Relaxed point defects in Sr5Mo2N7 (P-1)

Each is one defect in a periodic cell, named by the atoms that it adds and removes. Nearby atoms may have rearranged, and its site needn't be the most stable one. Unless it was free, the lattice is the bulk crystal's, which may come from another functional.

N in place of one Sr atom (Mo8N29Sr19, charge -5), loosely relaxed in r2SCAN:
56
Lattice="-1.0329 5.2986 -8.3477 5.345 -3.9435 -8.3931 -6.5275 -9.2768 0.0222" pbc="T T T"
N 0.048 -4.749 -16.394
Sr 3.356 -1.205 -13.785
Mo 0.857 1.01 -13.364
N 1.471 -3.155 -13.176
N 0.058 -6.623 -12.785
N -3.347 -5.241 -12.113
Sr -2.222 -7.507 -11.958
N 2.043 0.482 -12.019
Mo 2.686 -3.863 -11.91
N 4.108 -2.697 -11.783
N -2.714 -2.339 -11.78
Sr -0.578 -3.562 -11.653
Sr 1.228 2.933 -10.614
Sr 1.251 -6.625 -10.48
N 1.828 -4.069 -10.266
N -4.896 -3.446 -10.143
Sr 2.045 -1.199 -10.142
N -1.042 -8.679 -9.974
Sr -3.496 -0.879 -9.872
N -1.198 0.528 -9.936
N -0.26 -2.127 -9.768
N -3.474 -6.742 -8.884
Sr 3.865 -4.296 -8.856
N -0.628 -5.762 -8.776
Sr -2.601 -4.025 -8.776
Mo -1.733 -7.231 -8.724
N -0.474 3.383 -8.705
N 2.991 -6.887 -8.555
Mo -1.604 1.871 -8.558
Mo -0.691 -0.735 -8.429
Mo -0.691 -9.717 -8.306
N -1.639 -11.293 -8.25
Sr -5.964 -3.615 -7.903
Sr 0.615 -3.621 -7.948
N -1.989 -1.805 -7.694
N 1.19 -0.86 -7.723
N -1.302 -8.334 -7.051
Sr -5.187 -7.188 -6.995
N -0.955 0.997 -6.971
Sr 1.2 -7.35 -6.804
N 2.872 -4.084 -6.582
N -3.843 -4.321 -6.542
Sr -3.317 -10.645 -6.29
Sr -3.721 -1.484 -6.078
Sr -2.074 -6.443 -5.526
N 0.358 -5.346 -5.393
Sr 0.03 -0.534 -5.294
N -6.216 -5.436 -5.013
N -4.191 -8.352 -4.882
Mo -4.687 -4.354 -4.871
N 1.196 -2.647 -4.549
N -2.091 -1.57 -4.082
Sr -0.993 -3.796 -3.743
N -3.483 -4.933 -3.553
Mo -3.028 -8.857 -3.499
Sr -5.633 -6.866 -2.948

N in place of one Sr atom (Mo8N29Sr19, charge -2, atomic moments summing to 0.6 μB), loosely relaxed in r2SCAN:
56
Lattice="-1.0329 5.2986 -8.3477 5.345 -3.9435 -8.3931 -6.5275 -9.2768 0.0222" pbc="T T T"
Sr 3.337 -1.112 -13.716
N 1.439 -2.952 -13.315
N 0.018 -6.602 -12.889
Sr -0.942 -4.213 -12.876
N -3.294 -5.247 -12.127
N 1.931 0.563 -12.003
Mo 2.458 -3.691 -11.883
Sr -2.248 -7.626 -11.754
N 3.969 -2.644 -11.745
N -2.488 -2.422 -11.667
Sr 0.152 -1.251 -11.251
N 0.551 -3.909 -10.753
Sr 1.264 2.865 -10.555
Sr 1.048 -6.569 -10.473
N -4.867 -3.468 -10.166
N 1.661 -3.809 -9.994
N -0.831 -8.616 -9.788
Sr -3.474 -0.834 -9.83
N -0.988 0.565 -9.847
Sr -2.612 -4.264 -8.934
Sr 3.821 -4.098 -8.893
N -3.367 -6.81 -8.82
N 3.059 -6.807 -8.847
N -0.46 3.487 -8.662
Mo -1.565 2.013 -8.587
Mo -1.643 -7.313 -8.496
N -0.575 -5.833 -8.429
N -1.47 -11.283 -8.084
Mo -0.503 -9.741 -8.144
N -1.672 -1.972 -8.061
Mo -0.582 -0.479 -8.123
N -5.111 -0.886 -7.891
Sr -5.873 -3.581 -7.842
Sr 0.457 -3.533 -7.784
N 1.108 -0.907 -7.694
Sr -5.107 -7.034 -6.91
Sr 1.339 -7.045 -6.899
N -1.12 1 -6.9
N -1.149 -8.405 -6.826
N 2.702 -4.118 -6.628
N -3.777 -4.386 -6.518
Sr -3.267 -10.59 -6.303
Sr -3.389 -1.515 -6.204
Sr -2.001 -6.369 -5.413
N 0.34 -5.31 -5.052
Mo 1.828 -4.152 -4.978
N -4.079 -8.29 -4.851
N -6.161 -5.469 -4.937
Mo -4.662 -4.341 -4.862
Sr 0.061 -0.301 -4.919
N 1.119 -2.505 -4.497
N -2.24 -1.37 -3.961
Mo -2.94 -8.839 -3.463
N -3.461 -4.854 -3.511
Sr -1.082 -3.56 -3.545
Sr -5.643 -6.81 -2.824

N in place of one Mo atom (Mo7N29Sr20, charge +1), loosely relaxed in r2SCAN:
56
Lattice="-1.0329 5.2986 -8.3477 5.345 -3.9435 -8.3931 -6.5275 -9.2768 0.0222" pbc="T T T"
N -0.292 -4.842 -15.912
Sr 3.303 -1.166 -13.767
N 1.295 -3.018 -13.159
Sr -1.054 -4.318 -13.149
N 0.007 -6.607 -13.01
Sr -2.335 -7.551 -12.255
N -3.325 -5.223 -12.115
N 1.865 0.449 -11.894
Mo 2.418 -3.637 -11.782
N -2.465 -2.415 -11.818
N 3.919 -2.514 -11.566
Sr -0.11 -1.44 -11.346
Sr 1.052 -6.467 -10.558
Sr 1.251 2.842 -10.548
N -1.213 -8.429 -10.184
N 1.488 -3.743 -10.173
N -4.783 -3.337 -10.106
Sr -3.478 -0.91 -9.841
Sr 2.944 -0.681 -9.826
N -1.108 0.447 -9.822
Sr 3.777 -4.215 -8.885
N 2.998 -6.882 -8.788
Sr -2.673 -4.432 -8.837
Mo -1.65 -7.576 -8.676
N -3.415 -7.087 -8.742
N -0.522 3.408 -8.675
Mo -1.615 1.924 -8.557
N -0.641 -6.039 -8.463
Mo -0.586 -0.575 -8.15
N -1.396 -11 -8.135
N -1.683 -2.059 -8.063
N 1.179 -1.01 -7.977
Sr 0.475 -3.658 -7.828
Sr -5.933 -3.575 -7.839
N -0.579 -10.052 -7.673
N -1.177 -8.829 -7.156
Sr 1.264 -7.218 -6.956
Sr -5.201 -7.06 -6.867
N -1.106 0.883 -6.878
N -3.802 -4.48 -6.552
N 2.836 -4.069 -6.521
Sr -3.429 -10.616 -6.209
Sr -3.405 -1.49 -6.136
Sr -2.062 -6.336 -5.512
N 0.338 -5.345 -5.18
N -6.177 -5.484 -4.982
Mo -4.675 -4.381 -4.9
Mo 1.822 -4.219 -4.948
N -4.107 -8.321 -4.834
Sr -0.009 -0.308 -4.773
N 1.143 -2.56 -4.488
N -2.256 -1.353 -3.868
Mo -2.943 -8.811 -3.458
N -3.5 -4.909 -3.531
Sr -1.105 -3.581 -3.539
Sr -5.619 -6.715 -2.744

N in place of one Mo atom (Mo7N29Sr20, charge -1), loosely relaxed in r2SCAN:
56
Lattice="-1.0329 5.2986 -8.3477 5.345 -3.9435 -8.3931 -6.5275 -9.2768 0.0222" pbc="T T T"
N -0.094 -5.146 -15.994
Sr 3.287 -1.119 -13.819
Sr -1.16 -4.405 -13.487
N 1.239 -3.048 -13.193
N 0.048 -6.586 -12.847
N -3.349 -5.25 -12.267
Sr -2.297 -7.525 -12.155
N 1.869 0.456 -11.906
Mo 2.412 -3.591 -11.816
N 3.908 -2.467 -11.716
N -2.523 -2.44 -11.713
Sr -0.168 -1.493 -11.356
Sr 1.051 -6.407 -10.499
Sr 1.256 2.887 -10.515
N 1.571 -3.554 -10.154
N -1.423 -8.521 -10.061
N -4.816 -3.6 -10.106
Sr 2.965 -0.717 -9.88
N -1.154 0.427 -9.825
Sr -3.608 -0.944 -9.726
Sr 3.817 -4.194 -8.88
Sr -2.659 -4.358 -8.791
N 2.961 -6.865 -8.723
N -3.49 -6.834 -8.682
N -0.567 3.376 -8.69
Mo -1.72 -7.449 -8.584
N -0.615 -5.907 -8.6
Mo -1.658 1.907 -8.556
N -0.032 -10.616 -8.522
N -1.166 -11.235 -8.197
Mo -0.571 -0.547 -8.149
N -1.619 -2.049 -8.024
N 1.215 -0.912 -7.957
Sr 0.506 -3.63 -7.848
Sr -5.881 -3.821 -7.695
N -1.337 -8.261 -6.956
Sr -5.174 -7.166 -6.852
Sr 1.127 -7.12 -6.946
N -1.112 0.89 -6.876
N 2.782 -4.065 -6.536
N -3.647 -4.283 -6.383
Sr -3.335 -10.595 -6.275
Sr -3.389 -1.548 -6.123
Sr -2.107 -6.36 -5.431
N -6.172 -5.403 -5.086
N 0.309 -5.326 -5.132
Mo 1.8 -4.202 -4.932
N -4.168 -8.329 -4.783
Mo -4.649 -4.332 -4.804
Sr -0.014 -0.314 -4.767
N 1.105 -2.557 -4.463
N -2.256 -1.333 -3.802
Sr -1.146 -3.615 -3.529
Mo -2.966 -8.875 -3.449
N -3.567 -4.907 -3.381
Sr -5.673 -6.716 -2.712

N in place of one Mo atom (Mo7N29Sr20, charge -3), loosely relaxed in r2SCAN:
56
Lattice="-1.0329 5.2986 -8.3477 5.345 -3.9435 -8.3931 -6.5275 -9.2768 0.0222" pbc="T T T"
N -0.122 -5.213 -16.192
Sr -1.313 -4.568 -13.949
Sr 3.35 -1.121 -13.776
N 1.368 -2.96 -13.201
Mo 0.714 1.002 -13.234
N 0.086 -6.593 -12.957
N -3.373 -5.317 -12.284
Sr -2.244 -7.524 -12.199
N 1.898 0.434 -11.887
Mo 2.484 -3.56 -11.817
N -2.528 -2.469 -11.652
N 4.009 -2.465 -11.626
Sr -0.169 -1.605 -11.347
Sr 1.076 -6.337 -10.58
Sr 1.27 2.879 -10.534
N -4.872 -3.684 -10.197
N 1.598 -3.546 -10.18
N -1.344 -8.46 -10.106
Sr 3.044 -0.667 -9.809
N -1.121 0.409 -9.805
Sr -3.536 -0.966 -9.721
N 3.008 -6.812 -8.818
N -0.609 -5.765 -8.768
Sr -2.73 -4.307 -8.798
Sr 3.843 -4.185 -8.815
Mo -1.648 -7.346 -8.658
N -3.456 -6.846 -8.719
N -0.521 3.378 -8.685
Mo -1.627 1.92 -8.558
N -0.369 -10.831 -8.426
Mo -0.566 -0.534 -8.126
N -1.64 -2.036 -7.991
N 1.214 -0.969 -8.015
Sr 0.478 -3.6 -7.913
Sr -5.888 -3.741 -7.711
N -1.429 -11.268 -7.583
N -1.159 -8.022 -7.021
Sr 1.208 -6.99 -6.95
Sr -5.129 -7.101 -6.849
N -1.045 0.906 -6.849
N 2.593 -4.326 -6.557
N -3.652 -4.434 -6.4
Sr -3.484 -10.783 -6.224
Sr -3.453 -1.468 -6.18
Sr -2.08 -6.388 -5.371
N -6.135 -5.452 -5.015
N 0.244 -5.403 -4.98
N -4.102 -8.371 -4.869
Mo -4.619 -4.369 -4.813
Sr 0.038 -0.286 -4.729
N 1.098 -2.599 -4.499
N -2.222 -1.314 -3.833
Mo -2.952 -8.927 -3.488
Sr -1.145 -3.605 -3.491
N -3.534 -4.883 -3.365
Sr -5.574 -6.664 -2.58

N in place of one Mo atom (Mo7N29Sr20, charge -5), loosely relaxed in r2SCAN:
56
Lattice="-1.0329 5.2986 -8.3477 5.345 -3.9435 -8.3931 -6.5275 -9.2768 0.0222" pbc="T T T"
Sr 3.205 -1.163 -13.852
Sr -1.162 -4.244 -13.332
N 1.279 -3.053 -13.251
Mo 0.744 1.131 -13.196
N -0.087 -6.583 -13.043
N -3.351 -5.241 -12.32
Sr -2.399 -7.554 -12.217
Mo 2.425 -3.621 -11.873
N 1.857 0.396 -11.887
N 3.881 -2.48 -11.829
N -2.468 -2.477 -11.655
Sr -0.088 -1.497 -11.371
Sr 0.968 -6.458 -10.627
Sr -5.251 -6.33 -10.42
N -1.335 -8.425 -10.227
N -4.823 -3.665 -10.157
N 1.508 -3.6 -10.246
Sr 3.082 -0.874 -9.813
Sr -3.411 -0.836 -9.798
N -0.949 0.323 -9.764
Sr 3.754 -4.423 -8.936
Sr -2.722 -4.392 -8.769
N -1.815 -11.618 -8.651
Mo -1.694 -7.527 -8.651
N -3.467 -6.966 -8.725
N -0.573 -5.977 -8.651
N -0.506 3.238 -8.61
Mo -1.564 1.76 -8.532
Mo -0.438 -0.693 -8.085
N -1.428 -2.238 -7.98
Sr 0.581 -3.819 -7.871
Sr -6.007 -3.025 -7.866
N -4.713 -0.964 -7.863
N 1.321 -1.037 -7.891
N -1.285 -9.025 -7.449
Sr 1.228 -7.884 -7.334
Sr -5.149 -6.977 -6.826
N -1.064 0.754 -6.826
Sr -3.054 -10.755 -6.566
N -1.312 -7.96 -6.502
N -3.846 -4.5 -6.492
N 2.728 -4.133 -6.481
Sr -3.224 -1.635 -6.164
Sr -2.048 -6.2 -5.292
N -6.27 -5.475 -4.962
N 0.234 -5.17 -4.945
Mo -4.777 -4.369 -4.88
N -4.199 -8.176 -4.709
Sr 0.099 -0.281 -4.741
N 1.114 -2.519 -4.281
N -2.207 -1.367 -3.789
Mo -2.969 -8.859 -3.489
N -3.612 -4.802 -3.468
Sr -1.077 -3.542 -3.376
Sr -5.696 -6.723 -2.544
N -2.277 -3.154 -0.615

N in place of one Mo atom (Mo7N29Sr20, charge -2, atomic moments summing to 0.6 μB), loosely relaxed in r2SCAN:
56
Lattice="-1.0329 5.2986 -8.3477 5.345 -3.9435 -8.3931 -6.5275 -9.2768 0.0222" pbc="T T T"
N -0.106 -5.195 -16.145
Sr -1.277 -4.547 -13.857
Sr 3.334 -1.13 -13.78
N 1.343 -2.977 -13.19
Mo 0.731 1.026 -13.246
N 0.082 -6.588 -12.927
N -3.351 -5.292 -12.29
Sr -2.252 -7.525 -12.175
N 1.895 0.441 -11.894
Mo 2.468 -3.577 -11.81
N 3.983 -2.469 -11.633
N -2.548 -2.447 -11.644
Sr -0.177 -1.591 -11.353
Sr 1.067 -6.361 -10.561
Sr 1.275 2.875 -10.537
N -4.874 -3.689 -10.186
N 1.584 -3.569 -10.173
N -1.338 -8.478 -10.091
Sr 3.025 -0.658 -9.821
N -1.125 0.42 -9.813
Sr -3.549 -0.934 -9.732
N 3.001 -6.852 -8.775
Sr -2.707 -4.322 -8.819
Sr 3.822 -4.195 -8.832
N -3.459 -6.858 -8.716
N -0.611 -5.798 -8.727
N -0.529 3.376 -8.699
Mo -1.656 -7.374 -8.638
Mo -1.625 1.918 -8.554
N -0.313 -10.776 -8.422
Mo -0.561 -0.544 -8.14
N -1.636 -2.033 -8.02
N 1.215 -0.954 -7.997
Sr 0.477 -3.616 -7.899
N -1.371 -11.274 -7.658
Sr -5.869 -3.765 -7.745
N -1.194 -8.072 -6.998
Sr -5.134 -7.125 -6.851
Sr 1.175 -7.037 -6.943
N -1.063 0.901 -6.863
N 2.643 -4.261 -6.554
N -3.649 -4.385 -6.407
Sr -3.448 -10.755 -6.234
Sr -3.444 -1.497 -6.164
Sr -2.087 -6.385 -5.384
N -6.145 -5.435 -5.041
N 0.266 -5.38 -5.023
N -4.121 -8.358 -4.849
Mo -4.626 -4.354 -4.82
Sr 0.031 -0.284 -4.734
N 1.108 -2.587 -4.496
N -2.224 -1.323 -3.833
Mo -2.96 -8.914 -3.484
Sr -1.139 -3.609 -3.51
N -3.535 -4.888 -3.385
Sr -5.59 -6.669 -2.628

N in place of one Mo atom (Mo7N29Sr20, charge -4, atomic moments summing to 0.7 μB), loosely relaxed in r2SCAN:
56
Lattice="-1.0329 5.2986 -8.3477 5.345 -3.9435 -8.3931 -6.5275 -9.2768 0.0222" pbc="T T T"
Sr 3.311 -1.185 -13.773
Sr -1.16 -4.39 -13.592
Mo 0.699 0.893 -13.268
N -0.024 -6.59 -13.05
N 1.373 -3.042 -13.14
N -3.44 -5.278 -12.17
Sr -2.344 -7.552 -12.104
N 1.881 0.366 -11.914
Mo 2.516 -3.628 -11.781
N -2.459 -2.511 -11.803
N 4.022 -2.521 -11.696
Sr -0.1 -1.598 -11.324
Sr 1.029 -6.432 -10.62
Sr 1.233 2.784 -10.599
N 1.606 -3.62 -10.162
N -1.193 -8.486 -10.121
N -4.836 -3.332 -10.139
N -0.927 0.362 -9.82
Sr -3.509 -0.823 -9.692
Sr 3.212 -0.942 -9.626
N -3.437 -6.861 -8.965
Sr -2.778 -4.375 -8.867
Sr 3.821 -4.384 -8.825
Mo -1.677 -7.454 -8.724
N -0.667 -5.831 -8.744
N -0.437 3.265 -8.675
Mo -1.523 1.804 -8.589
N -1.534 -2.162 -8.089
Mo -0.489 -0.648 -8.136
N -1.911 -11.556 -8.039
Sr 0.533 -3.754 -7.89
N 1.26 -1.035 -7.932
Sr -5.972 -2.937 -7.8
N -4.844 -0.729 -7.655
Sr 1.484 -7.522 -7.172
N -2.118 -8.582 -7.027
N -0.886 -8.027 -6.932
Sr -5.088 -6.978 -6.946
N -1.108 0.777 -6.854
N 2.583 -4.643 -6.565
N -3.82 -4.553 -6.542
Sr -3.408 -10.799 -6.25
Sr -3.207 -1.512 -6.129
Sr -2.068 -6.357 -5.415
N -6.21 -5.487 -4.962
N 0.168 -5.386 -4.882
Mo -4.721 -4.376 -4.923
Sr 0.069 -0.335 -4.803
N -4.209 -8.239 -4.74
N 1.135 -2.654 -4.585
N -2.157 -1.376 -3.77
Mo -2.98 -8.831 -3.466
N -3.564 -4.851 -3.522
Sr -1.119 -3.634 -3.439
Sr -5.565 -6.722 -2.749
N -2.222 -3.137 -0.713
